Relaxed point defects in Lu12V8C19 (R-3m)

Each is one defect in a periodic cell, named by the atoms that it adds and removes. Nearby atoms may have rearranged, and its site needn't be the most stable one. Unless it was free, the lattice is the bulk crystal's, which may come from another functional.

One interstitial H atom (C19HLu12V8), relaxed in r2SCAN with the lattice free:
40
Lattice="3.3524 5.8066 0 0 -11.6132 0 0 27.0974 -12.3232" pbc="T T T"
C 1.647 18.369 -12.305
H 3.323 21.272 -12.305
C 1.647 24.176 -12.305
C 3.323 27.079 -12.305
Lu 3.323 25.143 -10.962
Lu 1.702 16.465 -10.897
Lu 3.323 19.274 -10.897
Lu 1.592 22.272 -10.897
C 1.653 14.494 -9.272
C 3.323 17.401 -9.292
C 1.641 20.301 -9.272
C 3.323 23.215 -9.272
V 1.652 12.565 -8.483
V 3.323 15.46 -8.483
V 1.642 18.372 -8.483
V 3.323 21.272 -8.518
C 1.649 8.693 -7.707
C 3.323 11.592 -7.707
C 1.645 14.499 -7.707
C 3.323 17.401 -7.724
Lu 1.647 4.82 -6.144
Lu 3.323 7.724 -6.144
Lu 1.647 10.627 -6.144
Lu 3.323 13.53 -6.144
C 1.649 6.755 -4.58
C 3.323 9.659 -4.563
C 1.645 12.561 -4.58
C 3.323 15.468 -4.58
V 1.652 2.882 -3.804
V 3.323 5.788 -3.77
V 1.642 8.688 -3.804
V 3.323 11.601 -3.804
C 1.653 0.953 -3.016
C 3.323 3.845 -3.016
C 1.641 6.759 -3.016
C 3.323 9.659 -2.996
Lu 1.702 -1.018 -1.391
Lu 1.592 4.789 -1.391
Lu 3.323 7.787 -1.391
Lu 3.323 1.917 -1.325
